Relaxed structures from a DFT study of an O vacancy near the interface of SiO2 on the polar faces of GaN

They can include metastable forms and reference structures, such as a clean host or a free molecule. Learned potentials proposed many of the starting structures, and made any amorphous part.

A periodic cell (Ga79H6N75O72Si33), relaxed in r2SCAN:
265
Lattice="11.4786 0 0 -0.4415 11.4701 0 0.483 -0.349 25.1699" pbc="T T T"
N 2.301 8.859 0.43
N 8.462 7.213 0.494
N 4.586 11.133 0.599
N 9.377 4.196 0.699
N 6.246 4.896 0.739
N 3.22 5.748 0.715
N 0.116 6.494 0.717
N 5.412 8.026 0.68
N 1.883 0.477 0.839
N 1.006 3.481 0.848
N 10.706 9.578 0.821
N 7.714 10.371 0.838
N 10.308 1.203 0.906
N 7.192 1.939 0.894
N 4.107 2.736 0.965
Ga 4.07 9.362 1.211
Ga 8.011 5.449 1.262
Ga 1.878 7.077 1.265
Ga 10.25 7.748 1.251
Ga 7.199 8.559 1.315
Ga 1.028 10.102 1.31
Ga 6.75 0.126 1.385
Ga 3.711 0.897 1.353
Ga 8.971 2.445 1.438
Ga 2.759 4.01 1.435
Ga 11.119 4.752 1.363
Ga 4.995 6.218 1.368
Ga 0.559 1.715 1.5
Ga 5.876 3.201 1.522
Ga 9.449 10.901 1.491
N 1.893 7.055 3.249
N 10.246 7.784 3.242
N 4.086 9.326 3.216
N 6.745 0.128 3.345
N 3.671 0.898 3.333
N 11.141 4.731 3.321
N 8.054 5.504 3.254
N 4.981 6.265 3.311
N 7.186 8.544 3.272
N 1.016 10.078 3.276
N 0.577 1.685 3.42
N 8.946 2.445 3.39
N 5.862 3.199 3.437
N 2.76 3.986 3.369
N 9.412 10.853 3.415
Ga 3.21 5.779 3.948
Ga 0.114 6.531 3.905
Ga 8.501 7.269 3.935
Ga 5.409 8.059 3.92
Ga 2.343 8.825 3.93
Ga 10.738 9.548 3.947
Ga 1.905 0.382 3.968
Ga 10.282 1.176 4.027
Ga 7.184 1.907 4.011
Ga 4.077 2.687 4.003
Ga 0.994 3.481 3.999
Ga 9.369 4.248 3.964
Ga 6.31 5.006 3.979
Ga 7.63 10.321 3.97
Ga 4.537 11.086 3.961
N 1.888 0.379 5.923
N 7.169 1.914 5.947
N 0.991 3.461 5.932
N 9.365 4.244 5.915
N 6.299 5.003 5.928
N 3.222 5.765 5.896
N 0.122 6.524 5.88
N 8.5 7.278 5.901
N 5.419 8.052 5.896
N 2.344 8.83 5.894
N 10.743 9.558 5.903
N 7.63 10.323 5.928
N 4.539 11.089 5.928
N 10.281 1.162 5.975
N 4.071 2.692 5.954
Ga 8.934 2.451 6.542
Ga 11.142 4.732 6.533
Ga 1.901 7.041 6.51
Ga 10.265 7.792 6.541
Ga 6.75 0.126 6.572
Ga 3.644 0.891 6.562
Ga 0.59 1.67 6.573
Ga 5.853 3.215 6.556
Ga 2.745 3.995 6.557
Ga 8.049 5.51 6.592
Ga 4.978 6.273 6.572
Ga 7.181 8.547 6.572
Ga 4.104 9.309 6.579
Ga 1.01 10.079 6.583
Ga 9.409 10.817 6.553
N 1.925 7.044 8.441
N 6.758 0.128 8.531
N 3.635 0.891 8.517
N 0.604 1.658 8.534
N 8.917 2.444 8.471
N 5.839 3.218 8.503
N 2.714 4.004 8.499
N 11.136 4.708 8.477
N 4.984 6.266 8.537
N 10.257 7.793 8.496
N 7.191 8.55 8.54
N 9.43 10.802 8.505
N 8.03 5.502 8.557
N 4.117 9.306 8.558
N 1.011 10.083 8.566
Ga 10.264 1.165 9.027
Ga 0.154 6.514 9.004
Ga 7.159 1.938 9.136
Ga 4.044 2.72 9.065
Ga 9.368 4.212 9.133
Ga 4.539 11.121 9.136
Ga 1.902 0.383 9.247
Ga 0.972 3.452 9.189
Ga 6.261 4.975 9.234
Ga 3.21 5.766 9.18
Ga 8.506 7.278 9.203
Ga 5.454 8.02 9.214
Ga 2.327 8.79 9.17
Ga 10.743 9.535 9.224
Ga 7.668 10.332 9.178
N 10.229 1.173 10.906
N 3.979 2.749 10.949
N 0.22 6.514 10.868
N 7.119 1.943 11.085
N 9.352 4.194 11.073
N 3.223 5.756 11.104
N 2.363 8.794 11.132
N 7.733 10.356 11.129
N 4.528 11.14 11.118
N 0.896 3.422 11.213
N 6.215 4.941 11.241
N 8.502 7.262 11.182
N 5.48 8.039 11.237
N 1.922 0.386 11.324
N 10.788 9.476 11.269
Ga 4.125 9.329 11.504
Ga 11.101 4.835 11.605
Ga 6.792 0.149 11.713
Ga 0.43 1.566 11.712
Ga 8.914 2.405 11.674
Ga 5.714 3.109 11.723
Ga 10.344 7.585 11.678
Ga 9.53 10.895 11.695
Ga 3.743 1.04 11.751
Ga 2.714 3.99 11.796
Ga 8.01 5.44 11.765
Ga 1.888 6.982 11.799
Ga 7.265 8.607 11.903
Ga 4.917 6.247 11.953
Ga 1.083 10.013 11.993
O 10.62 6.038 13.054
O 10.932 0.304 13.206
O 4.873 2.035 13.206
H 2.723 3.923 13.32
H 1.661 6.883 13.303
O 8.912 1.974 13.437
O 6.614 -0.184 13.452
O 8.166 5.303 13.557
O 7.385 8.927 13.701
O 4.85 6.279 13.781
O 1.381 9.702 13.762
Si 9.59 5.573 14.236
Si 9.796 0.915 14.267
Si 7.042 10.345 14.424
Si 4.951 2.413 14.81
O 3.258 8.064 14.788
O 8.464 11.116 14.773
O 6.068 3.608 14.878
O 10.127 4.238 14.945
Si 2.359 9.397 15.002
O 3.446 10.62 15.043
Si 3.969 6.64 15.087
O 3.509 2.92 15.334
O 2.814 5.494 15.302
O 9.617 6.821 15.27
O 10.565 1.675 15.472
O 0.977 3.501 15.649
O 5.399 1.175 15.732
O 6.053 10.222 15.722
Si 10.891 3.204 15.919
Si 2.485 4.031 15.913
O 7.374 5.821 16.034
Si 4.687 11.063 15.996
Si 6.779 4.294 16.166
Si 8.516 6.931 16.435
O 1.598 9.218 16.425
O 4.798 6.768 16.516
O 7.912 3.283 16.707
O 8.174 8.505 16.673
O 10.59 9.612 16.945
O 5.622 4.427 17.301
O 10.368 3.376 17.46
O 2.602 4.135 17.499
Si 9.068 9.578 17.52
O 4.203 10.82 17.515
Si 0.569 9.306 17.673
O 8.225 10.958 17.676
Si 5.275 5.926 17.844
O 9.134 6.465 17.86
Si 8.843 3.21 18.042
O 0.969 10.633 18.573
O 6.611 6.421 18.672
O 8.625 1.816 18.808
Si 2.705 4.935 18.883
O 4.062 5.833 18.902
Si 4.902 -0.121 19.021
Si 8.061 0.314 18.958
O 1.448 5.958 19.046
O 6.466 0.281 19.073
O 8.372 4.363 19.091
Si 8.146 5.972 19.057
O 9.358 9.151 19.064
O 4.055 1.249 19.263
Si 0.952 7.484 19.408
O 2.824 3.723 19.945
Si 1.222 -0.152 20.044
O 4.053 10.128 20.031
O 2.243 8.179 20.122
O 1.654 1.407 20.16
Si 3.112 2.156 20.243
O 8.161 11.097 20.331
O 8.603 6.64 20.447
Si 9.437 10.116 20.377
O 11.214 7.259 20.514
O 10.715 11.101 20.455
Si 2.879 9.437 20.926
O 1.717 10.551 21.113
Si 9.781 7.407 21.262
O 9.472 8.983 21.513
O 3.914 2.223 21.649
O 5.322 0.061 22.327
O 3.237 8.902 22.426
Si 4.804 1.508 22.782
O 9.682 6.774 22.787
O 5.719 8.979 23.407
O 6.037 2.258 23.54
O 4.922 4.489 23.496
O 11.063 4.599 23.538
O 1.119 7.656 23.501
O 9.773 2.238 23.613
O 8.368 4.435 23.629
O 2.328 5.053 23.558
O 6.978 6.577 23.632
O 1.11 1.185 23.716
O 7.784 -0.24 23.79
O 4.277 6.924 23.799
O 8.318 8.639 23.83
Si 2.301 8.699 23.758
Ga 5.591 10.725 23.768
O 9.907 10.66 23.821
O 3.683 1.074 23.941
Ga 0.763 5.907 23.926
Si 8.542 7.052 23.913
O 1.676 10.206 23.863
Si 9.792 3.777 24.044
Ga 6.604 4.016 23.956
Ga 10.848 0.901 24.103
Si 3.777 5.395 24.087
Si 5.74 7.572 24.077
Si 2.311 0.289 24.247
Si 8.44 10.175 24.236
H 7.65 1.557 25.038
H 1.499 3.08 24.994
H 11.132 9.346 24.974
H 4.665 2.407 25.12

A periodic cell (Ga79H6N75O72Si33, charge +1, net moment 1 μB), relaxed in r2SCAN:
265
Lattice="11.4786 0 0 -0.4415 11.4701 0 0.483 -0.349 25.1699" pbc="T T T"
N 2.312 8.851 0.426
N 8.462 7.217 0.51
N 4.6 11.13 0.607
N 9.393 4.196 0.694
N 6.26 4.893 0.742
N 3.231 5.74 0.716
N 0.127 6.49 0.723
N 5.415 8.025 0.685
N 1.897 0.469 0.835
N 1.02 3.477 0.846
N 10.72 9.576 0.815
N 7.727 10.367 0.836
N 10.322 1.197 0.898
N 7.209 1.937 0.892
N 4.123 2.734 0.972
Ga 4.08 9.361 1.222
Ga 8.025 5.442 1.272
Ga 1.892 7.071 1.271
Ga 10.262 7.749 1.257
Ga 7.202 8.563 1.331
Ga 1.04 10.097 1.314
Ga 6.768 0.128 1.392
Ga 3.725 0.896 1.359
Ga 8.988 2.443 1.436
Ga 2.772 4.003 1.442
Ga 11.132 4.746 1.369
Ga 5.007 6.212 1.373
Ga 0.572 1.711 1.498
Ga 5.893 3.198 1.527
Ga 9.463 10.899 1.492
N 1.911 7.057 3.247
N 10.263 7.787 3.241
N 4.103 9.329 3.217
N 6.766 0.131 3.347
N 3.69 0.899 3.333
N 11.159 4.732 3.323
N 8.073 5.505 3.256
N 5.001 6.266 3.311
N 7.202 8.548 3.279
N 1.034 10.08 3.274
N 0.595 1.687 3.417
N 8.967 2.447 3.386
N 5.885 3.201 3.438
N 2.779 3.988 3.372
N 9.43 10.856 3.413
Ga 3.23 5.782 3.946
Ga 0.133 6.534 3.903
Ga 8.519 7.27 3.937
Ga 5.426 8.06 3.923
Ga 2.361 8.827 3.929
Ga 10.754 9.552 3.947
Ga 1.923 0.386 3.966
Ga 10.302 1.179 4.027
Ga 7.208 1.911 4.014
Ga 4.1 2.69 4
Ga 1.012 3.482 4
Ga 9.387 4.248 3.967
Ga 6.33 5.007 3.982
Ga 7.65 10.325 3.974
Ga 4.558 11.089 3.961
N 1.912 0.389 5.921
N 4.102 2.7 5.949
N 1.015 3.468 5.934
N 9.388 4.247 5.918
N 6.325 5.009 5.929
N 3.249 5.775 5.891
N 0.145 6.532 5.874
N 8.523 7.281 5.9
N 5.445 8.059 5.894
N 2.369 8.836 5.889
N 10.764 9.566 5.901
N 7.657 10.329 5.929
N 4.566 11.096 5.924
N 10.306 1.17 5.974
N 7.199 1.921 5.95
Ga 3.673 0.9 6.547
Ga 2.777 4.004 6.542
Ga 11.163 4.743 6.525
Ga 1.925 7.047 6.502
Ga 10.287 7.798 6.535
Ga 6.778 0.134 6.569
Ga 0.611 1.678 6.571
Ga 8.963 2.455 6.551
Ga 5.883 3.222 6.556
Ga 8.074 5.514 6.596
Ga 5.006 6.28 6.568
Ga 7.208 8.553 6.57
Ga 4.131 9.316 6.571
Ga 1.034 10.084 6.57
Ga 9.434 10.828 6.554
N 1.952 7.053 8.433
N 6.792 0.139 8.526
N 3.672 0.908 8.5
N 0.631 1.675 8.542
N 8.953 2.448 8.486
N 5.877 3.229 8.506
N 2.758 4.023 8.48
N 11.158 4.729 8.47
N 5.019 6.278 8.532
N 10.283 7.803 8.488
N 7.223 8.559 8.536
N 4.149 9.317 8.549
N 1.04 10.092 8.549
N 9.457 10.82 8.508
N 8.061 5.507 8.564
Ga 10.292 1.17 9.05
Ga 0.181 6.532 8.999
Ga 7.191 1.944 9.141
Ga 4.08 2.735 9.054
Ga 1.014 3.494 9.14
Ga 9.398 4.217 9.143
Ga 2.358 8.8 9.149
Ga 4.574 11.135 9.116
Ga 1.945 0.388 9.202
Ga 6.29 4.988 9.236
Ga 3.244 5.784 9.166
Ga 8.536 7.286 9.199
Ga 5.487 8.031 9.204
Ga 10.768 9.547 9.207
Ga 7.696 10.341 9.177
N 4.018 2.767 10.94
N 0.249 6.533 10.868
N 10.292 1.178 10.954
N 7.159 1.948 11.094
N 9.387 4.192 11.091
N 3.259 5.784 11.09
N 2.396 8.814 11.108
N 7.76 10.367 11.123
N 4.559 11.16 11.091
N 0.958 3.488 11.159
N 8.534 7.269 11.182
N 5.512 8.057 11.23
N 10.814 9.483 11.226
N 1.965 0.407 11.297
N 6.242 4.96 11.255
Ga 0.536 1.656 11.53
Ga 4.16 9.353 11.472
Ga 11.132 4.858 11.599
Ga 6.82 0.152 11.715
Ga 3.787 1.054 11.732
Ga 8.953 2.401 11.712
Ga 5.754 3.121 11.712
Ga 10.373 7.608 11.66
Ga 9.55 10.878 11.731
Ga 2.767 4.024 11.777
Ga 8.044 5.449 11.77
Ga 1.921 7.006 11.783
Ga 4.941 6.279 11.948
Ga 7.296 8.619 11.896
Ga 1.092 10.032 11.923
O 10.662 6.03 13.07
O 4.896 2.021 13.195
O 10.757 0.035 13.322
H 2.755 3.946 13.303
H 1.716 6.908 13.291
O 6.121 11.202 13.431
O 8.878 1.902 13.456
O 8.193 5.315 13.566
O 7.44 8.917 13.701
O 1.389 9.705 13.691
O 4.782 6.387 13.779
Si 9.625 5.556 14.238
Si 9.718 0.82 14.312
Si 6.992 10.297 14.435
Si 4.963 2.389 14.795
O 6.056 3.608 14.87
O 10.133 4.2 14.939
Si 2.342 9.453 14.937
O 3.127 8.052 14.969
O 3.436 10.652 14.992
O 8.303 11.144 14.951
Si 3.924 6.645 15.116
O 3.512 2.869 15.327
O 2.818 5.45 15.33
O 9.651 6.785 15.304
O 10.555 1.616 15.465
O 5.432 1.153 15.72
O 0.974 3.441 15.655
O 5.967 10.114 15.699
Si 10.879 3.145 15.902
Si 2.481 3.974 15.905
O 7.379 5.801 16.05
Si 4.675 11.049 15.973
Si 6.774 4.274 16.162
O 1.49 9.505 16.349
Si 8.524 6.907 16.439
O 4.793 6.76 16.522
O 7.893 3.247 16.703
O 8.175 8.489 16.654
O 10.41 9.965 16.772
O 5.613 4.409 17.297
Si 0.392 9.827 17.418
O 10.352 3.317 17.45
O 2.592 4.057 17.502
Si 8.935 9.667 17.463
O 4.179 10.821 17.497
O 7.97 10.928 17.697
Si 5.265 5.907 17.834
O 9.118 6.473 17.885
Si 8.826 3.17 18.033
O 0.822 10.855 18.56
O 6.588 6.398 18.682
O 8.593 1.785 18.823
Si 2.738 4.836 18.881
O 4.033 5.806 18.881
Si 4.826 -0.132 19.013
Si 7.944 0.322 19.003
O 9.463 9.257 18.958
O 8.362 4.336 19.073
O 1.425 5.794 19.145
Si 8.12 5.939 19.053
O 6.356 0.355 19.165
O 3.899 1.179 19.252
Si 0.972 7.238 19.654
O 2.852 3.68 19.976
O 3.994 10.089 19.997
Si 1.135 -0.089 20.134
O 2.217 8.128 20.08
O 1.606 1.434 20.343
Si 3.098 2.123 20.309
O 8.084 11.039 20.323
Si 9.4 10.118 20.351
O 8.569 6.601 20.45
O 10.637 11.143 20.53
O 11.186 7.135 20.631
Si 2.85 9.405 20.915
O 1.634 10.46 21.049
Si 9.707 7.354 21.308
O 9.441 8.942 21.438
O 3.986 2.205 21.643
O 5.312 0.03 22.351
O 3.216 8.841 22.381
Si 4.839 1.492 22.806
O 9.645 6.756 22.818
O 5.693 8.967 23.404
O 6.073 2.242 23.547
O 4.931 4.472 23.502
O 11.065 4.611 23.522
O 1.126 7.647 23.494
O 9.799 2.238 23.603
O 8.376 4.427 23.628
O 2.336 5.041 23.551
O 6.965 6.568 23.649
O 1.122 1.152 23.696
O 7.791 -0.25 23.781
O 4.268 6.913 23.799
O 8.311 8.637 23.816
Si 2.321 8.677 23.764
O 1.75 10.206 23.831
O 9.913 10.649 23.802
Ga 5.602 10.709 23.794
O 3.69 1.104 23.946
Ga 0.776 5.896 23.947
Si 9.805 3.776 24.041
Ga 6.617 4.009 23.967
Si 8.518 7.05 23.953
Ga 10.859 0.891 24.1
Si 3.784 5.378 24.093
Si 5.729 7.566 24.088
Si 2.334 0.287 24.249
Si 8.448 10.171 24.237
H 7.662 1.556 25.036
H 1.516 3.081 24.992
H 11.142 9.344 24.968
H 4.673 2.408 25.127

A periodic cell (Ga79H6N75O72Si33, charge +2), relaxed in r2SCAN:
265
Lattice="11.4786 0 0 -0.4415 11.4701 0 0.483 -0.349 25.1699" pbc="T T T"
N 2.231 8.725 0.308
N 8.384 7.148 0.503
N 9.334 4.122 0.632
N 0.072 6.432 0.586
N 4.541 11.031 0.561
N 6.201 4.796 0.713
N 3.189 5.647 0.657
N 5.345 7.924 0.653
N 1.821 0.33 0.754
N 0.959 3.383 0.79
N 10.64 9.48 0.772
N 7.66 10.277 0.808
N 10.264 1.115 0.861
N 7.148 1.852 0.87
N 4.045 2.628 0.916
Ga 7.96 5.355 1.248
Ga 1.847 6.963 1.22
Ga 10.18 7.664 1.221
Ga 4.03 9.27 1.187
Ga 3.648 0.79 1.301
Ga 11.07 4.658 1.316
Ga 7.127 8.486 1.329
Ga 0.961 9.979 1.262
Ga 6.702 0.045 1.369
Ga 0.522 1.605 1.45
Ga 8.928 2.363 1.403
Ga 2.715 3.906 1.397
Ga 4.957 6.117 1.356
Ga 5.818 3.099 1.499
Ga 9.393 10.819 1.468
N 8.004 5.426 3.225
N 1.843 6.971 3.186
N 10.199 7.698 3.193
N 4.032 9.246 3.174
N 0.967 9.989 3.221
N 6.695 0.055 3.32
N 3.616 0.818 3.281
N 8.901 2.376 3.349
N 2.714 3.909 3.323
N 11.097 4.662 3.259
N 4.933 6.185 3.284
N 7.13 8.471 3.263
N 0.535 1.605 3.367
N 5.81 3.123 3.407
N 9.361 10.777 3.382
Ga 1.857 0.302 3.931
Ga 9.324 4.176 3.938
Ga 3.164 5.695 3.923
Ga 0.067 6.455 3.879
Ga 8.451 7.191 3.914
Ga 5.355 7.978 3.908
Ga 2.292 8.742 3.894
Ga 10.685 9.469 3.91
Ga 4.484 11.015 3.932
Ga 10.235 1.106 3.992
Ga 7.138 1.839 3.989
Ga 4.027 2.607 3.976
Ga 0.949 3.405 3.958
Ga 6.261 4.925 3.966
Ga 7.578 10.254 3.958
N 0.077 6.462 5.843
N 1.841 0.318 5.885
N 10.228 1.107 5.934
N 7.12 1.863 5.923
N 4.024 2.633 5.926
N 0.946 3.406 5.889
N 9.321 4.189 5.885
N 6.252 4.942 5.91
N 3.178 5.698 5.866
N 8.454 7.216 5.873
N 5.372 7.985 5.874
N 2.299 8.76 5.851
N 10.69 9.492 5.859
N 7.58 10.266 5.907
N 4.491 11.031 5.896
Ga 3.598 0.837 6.535
Ga 0.535 1.617 6.53
Ga 8.884 2.399 6.522
Ga 2.699 3.932 6.544
Ga 11.097 4.671 6.512
Ga 1.858 6.971 6.483
Ga 10.218 7.729 6.516
Ga 4.06 9.25 6.545
Ga 0.96 10.012 6.532
Ga 9.364 10.762 6.52
Ga 6.703 0.078 6.55
Ga 5.802 3.16 6.551
Ga 8 5.451 6.58
Ga 4.931 6.208 6.566
Ga 7.137 8.487 6.551
N 1.886 6.983 8.411
N 6.716 0.101 8.511
N 3.592 0.855 8.496
N 0.54 1.625 8.483
N 8.864 2.413 8.451
N 5.787 3.187 8.503
N 2.673 3.955 8.492
N 11.093 4.665 8.455
N 7.978 5.462 8.546
N 4.939 6.217 8.535
N 10.213 7.742 8.473
N 7.151 8.505 8.516
N 4.081 9.261 8.521
N 0.96 10.026 8.505
N 9.386 10.761 8.471
Ga 10.206 1.128 8.998
Ga 0.115 6.468 8.985
Ga 7.11 1.918 9.141
Ga 4.005 2.686 9.08
Ga 9.322 4.182 9.123
Ga 2.285 8.739 9.104
Ga 7.622 10.294 9.14
Ga 4.502 11.076 9.088
Ga 1.828 0.34 9.151
Ga 0.927 3.408 9.173
Ga 3.167 5.716 9.188
Ga 8.461 7.233 9.196
Ga 5.419 7.974 9.191
Ga 10.695 9.49 9.176
Ga 6.218 4.937 9.264
N 10.165 1.149 10.879
N 0.189 6.483 10.852
N 3.944 2.707 10.99
N 7.07 1.951 11.095
N 9.308 4.192 11.063
N 3.184 5.715 11.126
N 2.324 8.757 11.051
N 7.687 10.341 11.087
N 4.492 11.103 11.101
N 1.833 0.352 11.179
N 0.858 3.386 11.194
N 8.466 7.241 11.185
N 5.453 8.021 11.22
N 6.175 4.93 11.292
N 10.745 9.453 11.251
Ga 4.079 9.287 11.444
Ga 3.619 0.952 11.554
Ga 11.066 4.801 11.592
Ga 9.489 10.878 11.642
Ga 6.757 0.144 11.666
Ga 0.374 1.545 11.692
Ga 8.874 2.403 11.66
Ga 10.311 7.552 11.656
Ga 5.664 3.102 11.835
Ga 2.661 3.95 11.844
Ga 7.981 5.423 11.813
Ga 1.851 6.964 11.779
Ga 7.238 8.606 11.887
Ga 1.059 10.003 11.852
Ga 4.873 6.251 11.975
O 10.648 6.012 13.056
O 11.051 0.411 13.171
H 1.663 7.024 13.297
O 6.734 0.006 13.44
O 9.076 2.14 13.448
O 4.853 2.373 13.398
H 2.587 3.927 13.379
O 8.204 5.345 13.615
O 1.616 9.929 13.593
O 7.434 9.052 13.662
O 4.749 6.517 13.799
Si 9.935 1.042 14.239
Si 9.639 5.607 14.274
Si 7.162 10.493 14.363
O 8.608 11.222 14.711
Si 2.546 9.688 14.853
O 3.714 10.801 14.894
Si 4.959 2.695 14.989
O 6.074 3.887 15.043
O 3.175 8.234 15.027
O 10.19 4.324 15.074
Si 3.962 6.812 15.174
O 9.716 6.899 15.271
O 2.825 5.671 15.443
O 10.717 1.756 15.486
O 6.246 10.422 15.714
O 5.476 1.392 15.813
O 3.599 3.192 15.77
Si 5.32 -0.211 15.946
O 1.048 3.623 15.944
Si 10.952 3.283 16.034
O 7.491 5.98 16.147
Si 2.492 4.301 16.238
O 1.647 9.963 16.235
Si 6.835 4.482 16.32
Si 8.677 7.059 16.481
O 4.88 6.953 16.553
O 8.415 8.668 16.671
O 10.54 10.313 16.673
O 7.912 3.39 16.826
Si 0.538 10.49 17.165
O 4.361 10.884 17.44
O 5.709 4.664 17.486
Si 9.146 9.856 17.472
O 10.372 3.36 17.564
O 8.2 11.119 17.728
O 2.368 4.751 17.808
Si 5.383 6.198 17.918
O 9.271 6.62 17.926
Si 8.846 3.296 18.15
O 0.957 11.143 18.52
O 6.745 6.697 18.701
O 9.803 9.441 18.909
Si 5.018 -0.181 18.984
O 8.598 1.932 18.98
O 4.205 6.185 19.029
Si 8.121 0.398 19.087
O 8.417 4.515 19.143
Si 8.237 6.127 19.084
O 6.542 0.252 19.235
Si 3.014 5.108 19.246
O 4.098 1.109 19.298
O 3.544 3.696 19.776
O 4.141 9.989 19.885
Si 1.339 0.18 20.125
O 1.764 1.73 20.189
Si 3.354 2.187 20.243
O 2.06 5.759 20.422
O 2.054 8.363 20.375
Si 9.689 10.193 20.364
O 8.351 11.089 20.352
O 8.666 6.761 20.499
O 11.341 -0.216 20.595
O 11.305 6.929 20.902
Si 2.987 9.594 20.93
O 1.974 10.856 21.017
Si 1.412 7.073 21.086
Si 9.834 7.37 21.408
O 9.753 8.989 21.427
O 3.99 2.188 21.711
O 5.4 -0.018 22.253
O 3.394 9.065 22.416
Si 4.819 1.368 22.799
O 1.503 7.349 22.846
O 9.679 6.743 22.911
O 11.014 4.439 23.403
O 4.948 4.473 23.414
O 5.712 8.886 23.399
O 2.33 4.88 23.51
O 1.076 1.005 23.613
O 5.965 2.147 23.64
O 9.723 2.119 23.566
O 8.318 4.32 23.555
O 6.933 6.492 23.63
O 4.187 6.871 23.727
Si 2.436 8.589 23.652
O 8.264 8.586 23.743
Ga 5.578 10.631 23.747
O 7.756 -0.296 23.771
O 1.543 9.97 23.76
O 9.871 10.558 23.796
O 3.659 0.797 23.859
Ga 6.577 3.916 23.949
Ga 0.744 5.65 23.887
Si 9.73 3.661 23.98
Si 3.769 5.296 24.044
Si 8.466 7.011 23.956
Ga 10.812 0.801 24.066
Si 5.688 7.479 24.058
Si 2.247 0.081 24.161
Si 8.395 10.104 24.216
H 1.469 2.965 24.938
H 11.043 9.292 24.933
H 7.597 1.464 25.014
H 4.647 2.309 25.073
